Relaxed surfaces of FeNi4 (I4/m)

Miller indices refer to the conventional cell with roughly a = 5.5 Å, c = 3.5 Å. A slab's termination, or an adsorbate's site, needn't be the most stable one. Unless it was free, the lattice is the bulk crystal's, which may come from another functional.

A (121) slab (6 Fe and 24 Ni atoms, net moment 35.5 μB), relaxed in r2SCAN:
30
Lattice="4.2928 0 0 2.1574 6.2024 0 0 0 24.2763" pbc="T T F"
Fe 3.585 1.237 7.079
Ni 1.441 2.485 7.104
Ni 3.587 3.717 7.104
Ni 5.738 4.933 7.118
Ni 3.578 6.17 7.137
Ni 2.863 0.004 9.104
Ni 0.71 1.217 9.093
Ni 2.862 2.476 9.093
Fe 5.008 3.711 9.098
Ni 2.868 4.95 9.112
Fe 0.002 0.002 11.119
Ni 2.156 1.242 11.121
Ni 4.292 2.488 11.12
Ni 2.153 3.71 11.139
Ni 4.293 4.962 11.136
Ni 3.595 3.727 13.141
Ni 5.735 4.978 13.137
Ni 3.575 1.244 13.155
Fe 1.437 2.484 13.158
Ni 3.597 6.2 13.157
Ni 2.869 0.01 15.183
Ni 0.728 1.269 15.183
Ni 2.868 2.482 15.172
Ni 5.02 3.738 15.164
Fe 2.88 4.978 15.178
Ni 4.31 2.519 17.139
Ni 4.29 0.001 17.172
Fe 2.146 1.249 17.197
Ni 2.15 3.756 17.158
Ni 4.302 4.971 17.172

A (231) slab (16 Fe and 64 Ni atoms, net moment 95.6 μB), relaxed in r2SCAN:
80
Lattice="4.2928 0 0 -1.3942 17.8425 0 0 0 25.401" pbc="T T F"
Fe 2.812 17.827 7.225
Ni 1.442 7.636 7.516
Ni 0.727 16.554 7.457
Ni 3.601 6.5 7.73
Ni 2.882 15.409 7.695
Ni 1.455 5.279 7.949
Ni 0.732 14.202 7.949
Ni 3.605 4.131 8.227
Ni 2.891 13.033 8.224
Fe 1.46 2.895 8.454
Fe 0.744 11.801 8.473
Ni 3.616 1.709 8.774
Ni 2.878 10.604 8.793
Ni 1.477 0.504 8.959
Ni 0.749 9.401 9.031
Ni 2.911 8.237 9.281
Ni 2.185 17.128 9.338
Ni 0.73 6.978 9.639
Ni 0.027 15.884 9.624
Fe 2.873 5.766 9.894
Fe 2.17 14.677 9.893
Ni 0.726 4.544 10.169
Ni 0.022 13.465 10.17
Ni 2.166 12.233 10.438
Ni 2.861 3.329 10.458
Ni 0.728 2.142 10.718
Ni 0.017 11.063 10.731
Ni 2.883 0.934 11.016
Ni 2.167 9.841 11.005
Fe 0.016 8.644 11.284
Fe -0.659 17.57 11.273
Ni 2.165 7.445 11.575
Ni 1.463 16.364 11.586
Ni 0.026 6.22 11.871
Ni -0.679 15.141 11.875
Ni 2.165 5.027 12.131
Ni 1.455 13.942 12.128
Ni 0.029 3.812 12.411
Ni -0.689 12.734 12.415
Fe 2.165 2.603 12.704
Fe 1.453 11.521 12.697
Ni 0.014 1.39 12.986
Ni -0.704 10.312 12.99
Ni 2.163 0.182 13.273
Ni 1.453 9.097 13.27
Ni 3.592 7.904 13.53
Ni 2.902 16.826 13.526
Ni 1.453 6.679 13.826
Ni 0.76 15.603 13.815
Fe 3.602 5.481 14.117
Fe 2.883 14.397 14.128
Ni 1.451 4.283 14.396
Ni 0.735 13.19 14.385
Ni 3.6 3.062 14.67
Ni 2.89 11.982 14.683
Ni 0.757 10.795 14.943
Ni 1.452 1.891 14.963
Ni 3.596 0.659 15.231
Ni 2.892 9.58 15.232
Fe 0.745 8.358 15.507
Fe 0.054 17.289 15.508
Ni 2.888 7.146 15.763
Ni 2.197 16.082 15.777
Ni 0.707 5.887 16.12
Ni 0.038 14.839 16.063
Ni 2.869 4.723 16.37
Ni 2.141 13.62 16.442
Ni 0.739 3.52 16.609
Ni 0.002 12.415 16.627
Fe 2.874 2.323 16.928
Fe 2.158 11.229 16.947
Ni 0.726 1.091 17.177
Ni 0.013 9.993 17.174
Ni 2.163 8.846 17.453
Ni 1.492 17.765 17.452
Ni 0.017 7.624 17.671
Ni -0.658 16.558 17.706
Ni 2.175 6.488 17.885
Ni 1.496 15.412 17.944
Fe -0.588 14.14 18.176

A (101) slab (4 Fe and 16 Ni atoms, net moment 24 μB), relaxed in r2SCAN with the first 8 atoms held:
20
Lattice="4.2928 0 0 0.7191 4.2321 0 0 0 25.42" pbc="T T F"
Ni 1.417 1.928 10.626
Ni 3.571 0.83 11.222
Ni 2.138 3.991 11.82
Ni 4.292 2.893 12.415
Fe 2.135 1.803 13.005
Ni 4.271 0.713 13.594
Ni 2.852 3.848 14.189
Ni 0.699 2.776 14.788
Fe 0.727 4.216 7.229
Ni 2.829 3.109 7.731
Ni 0.676 2.035 8.227
Ni 2.812 0.959 8.817
Ni 1.432 4.116 9.457
Fe 3.569 3.002 10.033
Ni 2.837 1.692 15.38
Fe 0.701 0.59 15.948
Ni 3.596 3.711 16.593
Ni 1.447 2.632 17.185
Ni 3.58 1.556 17.692
Ni 1.441 0.476 18.191

A (001) slab (6 Fe and 24 Ni atoms, net moment 35.6 μB), relaxed in r2SCAN:
30
Lattice="5.5391 0 0 0 5.5391 0 0 0 22.925" pbc="T T F"
Fe 0 0 7.064
Ni 2.219 1.117 7.141
Ni 4.422 2.219 7.141
Ni 1.117 3.32 7.141
Ni 3.32 4.422 7.141
Ni 3.88 0.543 8.812
Ni 0.543 1.659 8.812
Fe 2.77 2.77 8.829
Ni 4.996 3.88 8.812
Ni 1.659 4.996 8.812
Fe 0 0 10.588
Ni 2.214 1.098 10.589
Ni 4.441 2.214 10.589
Ni 1.098 3.325 10.589
Ni 3.325 4.441 10.589
Ni 3.867 0.556 12.336
Ni 0.556 1.672 12.336
Fe 2.77 2.77 12.337
Ni 4.983 3.867 12.336
Ni 1.672 4.983 12.336
Fe 0 0 14.096
Ni 2.226 1.11 14.113
Ni 4.429 2.226 14.113
Ni 1.11 3.313 14.113
Ni 3.313 4.429 14.113
Ni 3.887 0.55 15.784
Ni 0.55 1.653 15.784
Ni 4.989 3.887 15.784
Ni 1.653 4.989 15.784
Fe 2.77 2.77 15.861
